Relaxed surfaces of CaGe2O5 (C2/c)

Miller indices refer to the conventional cell with roughly a = 29.1 Å, b = 5.4 Å, c = 9.6 Å, beta = 110.9°. A slab's termination, or an adsorbate's site, needn't be the most stable one. Unless it was free, the lattice is the bulk crystal's, which may come from another functional.

A (51-3) slab (32 Ca, 64 Ge and 160 O atoms), relaxed in r2SCAN with the first 100 atoms held:
256
Lattice="14.544 0 0 5.9246 17.7798 0 0 0 26.0767" pbc="T T F"
Ge 12.394 1.676 11.043
O 4.37 3.278 11.014
O 6.396 7.471 10.982
O 7.37 12.34 11.118
O 15.239 12.348 11.149
O 8.771 16.973 11.096
Ge 17.821 16.419 11.175
O 6.269 0.905 11.283
Ca 14.541 4.154 11.262
Ca 17.52 13.118 11.307
Ge 10.439 17.728 11.325
Ge 5.96 2.671 11.379
Ge 7.493 8.915 11.371
Ge 8.973 11.79 11.517
O 12.476 12.241 11.491
O 19.056 17.677 11.526
Ca 7.685 5.455 11.56
Ca 10.669 14.445 11.62
Ca 10.786 7.846 11.744
O 2.398 4.614 11.838
Ge 12.482 10.502 11.847
Ca 13.77 16.836 11.804
O 8.978 10.05 11.873
Ge 9.57 1.841 11.984
Ge 11.016 4.563 12.039
Ge 13.961 13.377 11.993
Ca 0.989 0.358 12.102
O 9.261 3.606 12.081
Ca 3.935 9.173 12.057
Ge 3.634 5.873 12.189
O 6.215 9.943 12.215
O 14.085 9.951 12.246
O 11.16 1.234 12.349
Ge 3.136 2.836 12.321
O 12.684 5.319 12.268
Ge 6.646 14.99 12.326
Ge 6.113 11.794 12.361
O 5.502 13.632 12.42
O 15.059 14.82 12.382
O 13.545 2.307 12.469
O 5.283 5.384 12.452
O 17.792 15.277 12.521
O 4.011 1.225 12.571
O 16.491 10.603 12.617
O 8.286 14.459 12.564
O 14.884 6.64 12.673
O 10.957 16.619 12.793
O 8.046 7.966 12.936
O 9.826 12.516 12.919
O 6.439 3.094 13.036
O 10.077 5.929 13.04
O 8.47 1.057 13.141
O 12.615 14.287 13.158
O 11.484 10.184 13.284
O 1.632 2.383 13.404
O 12.505 7.798 13.505
O 14.155 12.344 13.513
O 5.95 16.2 13.459
O 11.233 3.639 13.625
O 2.971 6.716 13.607
O 4.649 11.525 13.556
O 5.356 7.789 13.727
O 7.382 11.983 13.694
O 16.939 13.171 13.656
Ge 16.328 15.009 13.715
O 3.832 3.704 13.809
Ge 13.38 6.187 13.756
Ge 15.795 11.813 13.751
O 8.356 16.852 13.831
Ge 12.883 3.15 13.887
O 16.226 16.859 13.862
Ge 5.5 4.46 14.037
O 7.255 5.417 13.995
Ca 15.527 8.665 13.975
Ca 18.506 17.63 14.019
Ge 6.947 7.182 14.092
Ge 8.479 13.426 14.084
O 14.118 4.409 14.238
Ge 9.959 16.301 14.23
O 13.462 16.753 14.203
Ca 5.73 1.177 14.333
Ca 8.671 9.967 14.273
Ca 8.832 3.567 14.517
Ca 11.772 12.357 14.457
O 3.385 9.126 14.551
O 9.965 14.561 14.586
Ge 13.468 15.013 14.559
Ge 9.023 0.108 14.706
Ge 10.556 6.352 14.697
Ca 1.975 4.869 14.815
O 10.247 8.118 14.794
Ge 12.002 9.075 14.752
Ca 4.921 13.685 14.77
Ge 4.62 10.384 14.902
O 7.201 14.455 14.928
Ge 4.122 7.347 15.033
O 13.67 9.83 14.981
O 15.071 14.463 14.959
O 10.121 1.551 15.095
O 12.146 5.745 15.062
O 13.639 1.957 7.211
O 9.504 13.602 7.382
O 6.46 3.322 7.643
O 17.432 13.602 7.64
O 14.75 12.311 7.677
O 15.121 4.589 7.801
O 10.519 4.901 7.824
O 9.633 1.301 7.96
O 11.265 11.214 7.987
O 16.72 16.615 7.971
Ca 11.399 2.794 8.053
O 5.786 7.657 8.148
O 14.229 7.703 8.149
O 9.191 16.582 8.108
Ge 14.719 2.777 8.225
O 8.448 11.194 8.178
O 5.354 11.629 8.238
O 11.729 14.792 8.209
O 1.992 2.579 8.339
O 2.847 7.044 8.258
Ge 9.85 12.148 8.334
Ge 9.949 15.065 8.279
O 6.701 15.438 8.397
Ge 14.327 5.984 8.516
Ca 16.355 9.035 8.46
Ge 16.162 12.605 8.533
Ca 6.946 13.141 8.523
Ca 19.767 17.179 8.5
Ca 9.831 9.435 8.648
Ge 17.119 15.066 8.618
Ca 7.478 1.535 8.674
O 11.484 7.736 8.682
Ge 6.362 4.552 8.779
Ge 11.201 5.891 8.999
Ca 12.981 12.277 8.971
Ca 2.744 4.741 9.11
O 12.873 5.248 9.087
O 4.854 5.414 9.14
O 7.603 5.81 9.071
O 13.821 16.945 9.092
Ge 10.135 0.159 9.186
Ge 4.308 7.31 9.157
O 1.25 0.161 9.313
Ge 7.085 7.513 9.31
Ge 12.948 8.668 9.347
O 14.089 10.061 9.406
Ge 12.703 15.688 9.389
O 11.845 0.895 9.484
Ge 2.535 1.347 9.539
Ge 5.298 10.527 9.511
O 16.617 11.129 9.536
O 4.089 9.159 9.565
Ge 7.888 16.164 9.562
O 4.207 0.945 9.677
O 6.866 9.608 9.706
O 16.101 14.06 9.662
O 14.018 2.556 9.839
O 9.042 14.657 9.781
O 18.465 15.478 9.762
O 15.362 6.001 10.008
O 8.695 8.032 10.054
O 10.061 12.278 10.184
O 6.969 3.593 10.267
O 9.038 1.204 10.449
O 13.254 14.322 10.408
O 11.702 9.63 10.471
O 11.445 16.316 10.458
O 10.537 5.812 10.634
O 16.198 16.781 10.627
O 13.25 7.593 10.707
O 11.576 3.298 10.754
O 15.98 8.726 10.827
O 3.608 7.047 10.895
O 6.54 15.925 10.89
O 1.963 2.19 11.008
Ge 15.389 10.533 11.033
O 4.752 11.486 10.958
Ge 14.917 7.336 11.113
Ge 1.6 1.687 14.964
Ge 7.052 16.269 15.043
O 14.553 6.833 15.069
O 17.688 15.316 15.119
O 0.536 0.297 15.249
O 12.908 1.976 15.181
O 15.901 10.878 15.186
O 4.94 5.725 15.323
O 3.267 1.43 15.369
O 5.979 3.211 15.443
O 6.243 10.022 15.449
O 7.478 7.819 15.628
O 10.996 10.487 15.619
O 10.739 17.172 15.606
O 9.187 12.481 15.668
O 9.547 5.43 15.809
O 12.38 14.525 15.893
O 7.822 0.991 16.023
O 1.154 3.022 16.068
O 2.498 6.467 16.238
O 3.976 11.325 16.315
O 13.399 12.145 16.295
O 12.31 8.078 16.399
O 6.34 12.743 16.415
O 15.575 17.195 16.371
Ge 13.981 7.676 16.538
Ge 14.553 10.639 16.515
O 5.824 15.673 16.541
O 18.352 17.644 16.511
O 4.672 8.128 16.593
Ge 17.143 16.276 16.566
Ge 3.568 0.355 16.73
Ge 9.738 11.115 16.688
O 8.351 16.742 16.671
Ge 9.431 1.51 16.767
O 15.266 8.862 16.763
Ge 12.208 1.713 16.92
O 11.663 3.609 16.936
Ge 6.381 8.864 16.89
O 8.913 3.213 17.006
O 3.643 3.775 16.989
Ca 13.772 4.282 16.966
O 8.62 9.858 16.985
Ge 5.315 3.132 17.078
Ca 9.46 14.526 17.106
Ge 10.155 4.471 17.297
O 5.032 1.287 17.394
Ca 9.038 7.488 17.403
Ca 12.61 17.368 17.429
Ge 5.321 11.737 17.459
Ge 6.279 14.197 17.544
Ge 2.19 3.039 17.561
Ca 17.217 9.624 17.576
Ca 15.495 13.662 17.553
Ca 6.086 17.767 17.616
O 14.525 6.444 17.738
O 15.739 11.365 17.68
Ge 12.591 14.655 17.743
O 13.67 1.979 17.818
Ge 12.492 11.738 17.798
O 17.087 15.174 17.839
O 2.288 1.32 17.927
O 10.73 1.366 17.928
Ge 16.341 6.246 17.852
O 10.711 12.01 17.868
O 13.993 15.609 17.899
Ca 5.117 6.229 18.024
O 13.25 10.221 17.969
O 6.883 7.722 18.117
O 5.72 10.188 18.105
O 11.176 15.589 18.089
O 5.997 4.122 18.252
O 15.939 4.434 18.276
O 10.056 5.701 18.433
O 5.009 13.201 18.437
O 7.691 14.492 18.4
O 12.937 13.2 18.695
O 2.877 7.066 18.866
